Relaxed structures from a DFT study of these cases:
- solid Cu4(C3H5O2)3(O2CCF3) (C3H5O2 has SMILES CCC(=O)[O-]); molecular crystal, 2 formula units per primitive cell, an ordered model of a disordered crystal
- gaseous Cu4(C3H5O2)3(O2CCF3) (C3H5O2 has SMILES CCC(=O)[O-]); 2 formula units per primitive cell, an ordered model of a disordered crystal

They can include metastable forms, forms that only their symmetry keeps from distorting, and reference structures, such as a clean host or a free molecule. Many lattices were held, and may come from another functional.

The crystal (Cu4(C3H5O2)3(O2CCF3)), relaxed in rev-vdW-DF2 with the lattice free:
{"group": "P-1", "cell": {"a": 7.563, "b": 9.007, "c": 12.868, "alpha": 79.25, "beta": 74.89, "gamma": 87.37}, "sites": [["C", "2i", 0.1196, 0.2634, 0.366], ["C", "2i", 0.1706, 0.9932, 0.822], ["C", "2i", 0.1864, 0.4507, 0.7872], ["C", "2i", 0.211, 0.241, 0.164], ["C", "2i", 0.2355, 0.5177, 0.8764], ["C", "2i", 0.2402, 0.3186, 0.2534], ["C", "2i", 0.2673, 0.5314, 0.6718], ["C", "2i", 0.2816, 0.7327, 0.2364], ["C", "2i", 0.3634, 0.9422, 0.7714], ["C", "2i", 0.3734, 0.7773, 0.1127], ["C", "2i", 0.4649, 0.0401, 0.6659], ["Cu", "2i", 0.022, 0.2709, 0.5897], ["Cu", "2i", 0.1987, 0.8754, 0.49], ["Cu", "2i", 0.287, 0.5937, 0.4474], ["Cu", "2i", 0.4912, 0.2603, 0.4814], ["F", "2i", 0.2947, 0.8998, 0.0646], ["F", "2i", 0.3575, 0.6598, 0.0614], ["F", "2i", 0.4454, 0.1926, 0.907], ["H", "2i", 0.0371, 0.444, 0.7997], ["H", "2i", 0.0717, 0.2597, 0.1533], ["H", "2i", 0.0824, 0.996, 0.7661], ["H", "2i", 0.1096, 0.9148, 0.8984], ["H", "2i", 0.1702, 0.1064, 0.8425], ["H", "2i", 0.1722, 0.4504, 0.9572], ["H", "2i", 0.1863, 0.6346, 0.8762], ["H", "2i", 0.2132, 0.4412, 0.2351], ["H", "2i", 0.2305, 0.1183, 0.184], ["H", "2i", 0.2353, 0.3331, 0.7889], ["H", "2i", 0.3089, 0.2852, 0.0858], ["H", "2i", 0.3589, 0.8284, 0.7515], ["H", "2i", 0.3829, 0.3112, 0.2593], ["H", "2i", 0.3844, 0.5186, 0.8659], ["H", "2i", 0.4509, 0.9312, 0.8288], ["O", "2i", 0.0242, 0.8121, 0.6234], ["O", "2i", 0.1145, 0.7677, 0.2643], ["O", "2i", 0.1686, 0.3016, 0.4462], ["O", "2i", 0.2065, 0.495, 0.5953], ["O", "2i", 0.3617, 0.9812, 0.3646], ["O", "2i", 0.3747, 0.1348, 0.6123], ["O", "2i", 0.3811, 0.6612, 0.294], ["O", "2i", 0.3942, 0.628, 0.6552]]}

A free molecule (11 C, 4 Cu, 3 F, 15 H and 8 O atoms), relaxed in rev-vdW-DF2:
41
pbc="F F F"
H 3.748 3.418 0.701
H 3.782 4.423 -0.771
H 3.752 2.645 -0.893
H 2.487 1.808 -2.993
H 2.39 2.281 -4.709
H 2.326 0.563 -4.242
H 0.732 -3.556 4.131
H -0.938 -2.958 4.227
H -0.619 -4.708 4.303
H 1.461 4.415 0.212
H 1.459 3.676 -1.376
H 0.01 1.455 -4.827
H 0.168 2.698 -3.604
H -1.46 -4.113 2.008
H 0.2 -4.682 1.923
F -5.125 -1.042 2.425
F -3.441 -2.37 2.917
F -4.725 -2.82 1.198
O -2.358 -0.267 1.621
O -3.456 -0.99 -0.246
O -0.106 2.263 0.092
O -1.422 0.776 -2.773
O 1.888 1.446 0.802
O 0.62 0.052 -2.097
O 0.731 -1.777 2.16
O -0.455 -2.5 0.366
C -3.223 -0.948 0.997
C 1.165 2.325 0.223
C -0.143 0.762 -2.834
C -0.026 -2.619 1.567
C -4.139 -1.817 1.889
C 3.369 3.506 -0.327
C 2.01 1.576 -3.956
C -0.304 -3.765 3.833
C 1.846 3.547 -0.351
C 0.492 1.673 -3.86
C -0.433 -3.866 2.317
Cu -1.128 0.842 0.737
Cu -2.34 -0.106 -1.44
Cu 1.205 -0.162 1.402
Cu 0 -1.081 -0.751

A free molecule (11 C, 4 Cu, 3 F, 15 H and 8 O atoms), relaxed in rev-vdW-DF2:
41
pbc="F F F"
H -0.491 3.012 4.333
H -2.228 3.404 4.393
H -1.313 3.595 2.875
H -2.768 3.143 0.756
H -4.42 3.546 0.219
H -3.078 3.493 -0.952
H 4.846 -1.625 -3.649
H 3.132 -1.999 -3.344
H 3.599 -0.37 -3.866
H -1.914 0.905 4.293
H -2.75 1.477 2.864
H -4.533 1.405 -1.113
H -4.246 1.062 0.58
H 4.889 -0.054 -1.681
H 4.415 -1.665 -1.172
F 1.506 -5.527 -0.732
F 3.073 -4.011 -1.017
F 1.73 -4.521 -2.673
O 1.102 -2.69 0.239
O -0.224 -3.088 -1.577
O -1.085 -0.326 2.088
O -2.812 -0.532 -0.936
O 0.335 1.434 2.277
O -1.441 1.259 -0.679
O 3.015 0.233 0.056
O 1.749 -0.301 -1.749
C 0.798 -3.258 -0.85
C -0.766 0.836 2.521
C -2.589 0.7 -0.669
C 2.861 -0.249 -1.12
C 1.793 -4.338 -1.334
C -1.433 2.969 3.771
C -3.498 3.014 -0.056
C 3.905 -1.224 -3.245
C -1.784 1.534 3.395
C -3.793 1.54 -0.306
C 4.093 -0.809 -1.791
Cu 0.028 -1.351 1
Cu -1.439 -1.737 -1.193
Cu 1.591 0.761 1.102
Cu 0.146 0.355 -1.056
